Relaxed surfaces of Tl2Mg8Te9 (Pm-3m)

Miller indices refer to the conventional cell with roughly a = 12.3 Å. A slab's termination, or an adsorbate's site, needn't be the most stable one. Unless it was free, the lattice is the bulk crystal's, which may come from another functional.

A (110) slab (48 Mg, 54 Te and 12 Tl atoms), relaxed in r2SCAN+rVV10 with the first 71 atoms held:
114
Lattice="12.3154 0 0 0 17.4165 0 0 0 32.1847" pbc="T T F"
Mg 4.477 4.387 11.587
Mg 7.839 4.387 11.587
Te 6.158 6.65 11.636
Te 6.158 10.766 11.636
Mg 4.477 13.03 11.587
Mg 7.839 13.03 11.587
Te 6.158 2.09 11.668
Te 6.158 15.326 11.668
Te 0 2.296 11.873
Tl 0 6.375 11.911
Tl 0 11.042 11.911
Te 0 15.121 11.873
Mg 1.635 0 11.955
Mg 10.68 0 11.955
Te 2.668 8.708 13.351
Te 9.647 8.708 13.351
Te 2.911 4.354 13.932
Te 9.405 4.354 13.932
Mg 4.477 6.699 13.899
Mg 7.839 6.699 13.899
Mg 4.477 10.718 13.899
Mg 7.839 10.718 13.899
Te 2.911 13.062 13.932
Te 9.405 13.062 13.932
Mg 4.477 2.009 13.964
Mg 7.839 2.009 13.964
Mg 4.477 15.407 13.964
Mg 7.839 15.407 13.964
Te 2.668 0 14.512
Te 9.647 0 14.512
Mg 1.635 8.708 15.908
Mg 10.68 8.708 15.908
Tl 0 2.333 15.952
Te 0 6.412 15.99
Te 0 11.004 15.99
Tl 0 15.083 15.952
Te 6.158 2.058 16.228
Te 6.158 6.618 16.195
Te 6.158 10.799 16.195
Te 6.158 15.358 16.228
Mg 4.477 4.322 16.276
Mg 7.839 4.322 16.276
Mg 4.477 13.095 16.276
Mg 7.839 13.095 16.276
Te 0 0 18.286
Tl 3.3 0 18.286
Tl 9.016 0 18.286
Te 2.668 3.774 18.286
Te 9.647 3.774 18.286
Mg 1.635 6.331 18.286
Mg 10.68 6.331 18.286
Te 3.201 8.708 18.286
Te 9.114 8.708 18.286
Mg 1.635 11.086 18.286
Mg 10.68 11.086 18.286
Te 2.668 13.643 18.286
Te 9.647 13.643 18.286
Te 6.158 2.058 20.344
Mg 4.477 4.322 20.295
Mg 7.839 4.322 20.295
Mg 4.477 13.095 20.295
Mg 7.839 13.095 20.295
Te 6.158 15.358 20.344
Te 6.158 6.618 20.376
Te 6.158 10.799 20.376
Tl 0 2.333 20.619
Te 0 6.412 20.582
Te 0 11.004 20.582
Tl 0 15.083 20.619
Mg 1.635 8.708 20.663
Mg 10.68 8.708 20.663
Te 0 2.256 7.242
Te 0 15.161 7.242
Mg 1.525 0 7.568
Mg 10.79 0 7.568
Tl 0 6.037 7.92
Tl 0 11.379 7.92
Te 3.26 0 9.614
Te 9.055 0 9.614
Te 2.68 5.05 9.591
Te 9.636 5.05 9.591
Te 2.68 12.366 9.591
Te 9.636 12.366 9.591
Mg 1.709 2.534 9.654
Mg 10.606 2.534 9.654
Te 0 8.708 9.66
Mg 1.709 14.883 9.654
Mg 10.606 14.883 9.654
Tl 3.215 8.708 10.017
Tl 9.1 8.708 10.017
Te 2.453 0 21.857
Te 9.863 0 21.857
Mg 4.323 1.844 22.448
Mg 7.992 1.844 22.448
Mg 4.323 15.573 22.448
Mg 7.992 15.573 22.448
Mg 4.46 6.692 22.649
Mg 7.856 6.692 22.649
Mg 4.46 10.724 22.649
Mg 7.856 10.724 22.649
Te 2.858 4.306 22.678
Te 9.457 4.306 22.678
Te 2.858 13.11 22.678
Te 9.457 13.11 22.678
Te 2.766 8.708 23.164
Te 9.55 8.708 23.164
Mg 4.63 4.202 24.685
Mg 7.686 4.202 24.685
Mg 4.63 13.215 24.685
Mg 7.686 13.215 24.685
Te 6.158 1.924 24.817
Te 6.158 15.492 24.817
Te 6.158 6.449 25.046
Te 6.158 10.967 25.046

A (221) slab (72 Mg, 81 Te and 18 Tl atoms), relaxed in r2SCAN+rVV10 with the first 104 atoms held:
171
Lattice="17.4165 0 0 8.7083 26.1248 0 0 0 30.2204" pbc="T T F"
Mg 15.407 26.002 11.448
Mg 19.426 26.002 11.448
Mg 10.718 25.98 11.509
Mg 24.116 25.98 11.509
Mg 17.417 6.374 11.683
Tl 11.042 21.097 11.892
Te 15.121 21.085 11.927
Te 19.713 21.085 11.927
Tl 23.792 21.097 11.892
Tl 6.375 7.931 12.186
Tl 11.042 7.931 12.186
Te 15.121 7.943 12.151
Te 19.713 7.943 12.151
Mg 17.417 22.653 12.395
Mg 2.009 3.025 12.63
Mg 6.699 3.047 12.569
Mg 10.718 3.047 12.569
Mg 15.407 3.025 12.63
Te 8.708 4.935 12.655
Mg 17.417 9.457 12.773
Tl 8.708 17.208 12.992
Te 17.417 17.301 13.025
Te 4.354 4.513 13.121
Te 13.062 4.513 13.121
Te 12.482 17.803 13.202
Te 22.351 17.803 13.202
Mg 4.387 12.259 13.373
Mg 13.03 12.259 13.373
Mg 15.039 18.778 13.547
Mg 19.794 18.778 13.547
Te 17.417 4.548 13.749
Mg 13.03 25.21 13.689
Mg 21.803 25.21 13.689
Te 6.65 13.828 13.979
Te 10.766 13.828 13.979
Te 15.326 13.817 14.01
Te 19.507 13.817 14.01
Te 8.708 20.319 14.092
Te 2.058 0.686 14.204
Te 6.618 0.697 14.173
Te 10.799 0.697 14.173
Te 15.358 0.686 14.204
Te 8.708 9.966 14.434
Mg 13.03 15.429 14.494
Mg 21.803 15.429 14.494
Mg 15.039 21.861 14.637
Mg 19.794 21.861 14.637
Mg 4.322 2.255 14.81
Mg 13.095 2.255 14.81
Te 12.482 22.835 14.981
Te 22.351 22.835 14.981
Te 4.354 10.001 15.062
Te 13.062 10.001 15.062
Te 17.417 23.338 15.159
Tl 8.708 23.43 15.192
Mg 8.708 5.056 15.41
Te 17.417 9.579 15.528
Mg 6.699 11.488 15.553
Mg 10.718 11.488 15.553
Mg 15.407 11.467 15.615
Mg 19.426 11.467 15.615
Mg 17.417 17.985 15.788
Tl 2.333 6.583 15.997
Te 6.412 6.571 16.032
Te 11.004 6.571 16.032
Tl 15.083 6.583 15.997
Tl 11.042 19.542 16.291
Tl 23.792 19.542 16.291
Te 15.121 19.554 16.256
Te 19.713 19.554 16.256
Mg 8.708 8.14 16.5
Mg 15.407 14.637 16.735
Mg 19.426 14.637 16.735
Mg 6.699 14.658 16.674
Mg 10.718 14.658 16.674
Te 8.708 16.546 16.76
Mg 17.417 21.068 16.878
Tl 17.417 2.694 17.097
Te 8.708 2.787 17.13
Te 13.062 16.124 17.227
Te 21.771 16.124 17.227
Te 3.774 3.29 17.307
Te 13.643 3.29 17.307
Mg 13.03 23.87 17.478
Mg 21.803 23.87 17.478
Mg 6.331 4.264 17.652
Mg 11.086 4.264 17.652
Mg 4.322 10.696 17.795
Mg 13.095 10.696 17.795
Te 17.417 16.159 17.855
Te 10.766 25.439 18.085
Te 15.326 25.428 18.115
Te 19.507 25.428 18.115
Te 24.067 25.439 18.085
Te 17.417 5.806 18.197
Te 6.618 12.308 18.278
Te 10.799 12.308 18.278
Te 15.358 12.297 18.309
Te 19.475 12.297 18.309
Te 8.708 21.577 18.539
Mg 4.322 0.915 18.599
Mg 13.095 0.915 18.599
Mg 6.331 7.347 18.742
Mg 11.086 7.347 18.742
Mg 17.417 8.033 7.548
Te 15.161 9.574 7.783
Te 19.672 9.574 7.783
Tl 6.08 9.405 8.398
Tl 11.336 9.405 8.398
Mg 17.417 10.893 8.622
Te 17.417 5.708 8.897
Te 5.055 6.311 9.033
Te 12.362 6.311 9.033
Tl 8.708 5.678 9.317
Mg 2.52 7.16 9.463
Mg 14.896 7.16 9.463
Mg 4.335 0.853 9.623
Mg 13.081 0.853 9.623
Te 6.629 2.263 9.824
Te 10.787 2.263 9.824
Te 2.075 2.319 9.885
Te 15.341 2.319 9.885
Te 8.708 8.763 10.089
Mg 4.424 4.016 10.347
Mg 12.992 4.016 10.347
Te 17.417 24.527 10.432
Mg 14.886 10.322 10.649
Mg 19.947 10.322 10.649
Te 5.062 11.208 10.899
Te 12.354 11.208 10.899
Te 13.055 24.557 10.868
Te 21.778 24.557 10.868
Te 17.417 11.789 11.152
Te 8.708 24.109 11.454
Tl 8.708 11.707 11.552
Mg 17.417 19.641 11.661
Mg 13.079 13.776 18.571
Mg 21.754 13.776 18.571
Tl 17.417 8.903 18.888
Te 3.726 8.246 18.971
Te 13.69 8.246 18.971
Te 13.015 21.59 19.235
Te 21.818 21.59 19.235
Te 8.708 8.871 19.275
Te 17.417 21.308 19.624
Mg 10.591 23.097 19.577
Mg 24.242 23.097 19.577
Mg 15.403 23.066 19.715
Mg 19.43 23.066 19.715
Mg 8.708 3.368 19.918
Tl 2.542 5.154 19.987
Tl 14.874 5.154 19.987
Te 6.438 5.039 20.417
Te 10.979 5.039 20.417
Mg 8.708 6.493 20.621
Mg 1.843 0.378 20.677
Mg 15.573 0.378 20.677
Te 17.417 2.339 20.656
Mg 6.681 0.127 20.823
Mg 10.735 0.127 20.823
Te 4.324 1.676 21.366
Te 13.093 1.676 21.366
Mg 12.917 22.591 21.724
Mg 21.917 22.591 21.724
Te 8.708 1.527 21.907
Te 10.656 24.031 22.385
Te 24.177 24.031 22.385
Te 15.174 23.906 22.548
Te 19.659 23.906 22.548
Mg 12.939 25.489 22.728
Mg 21.894 25.489 22.728
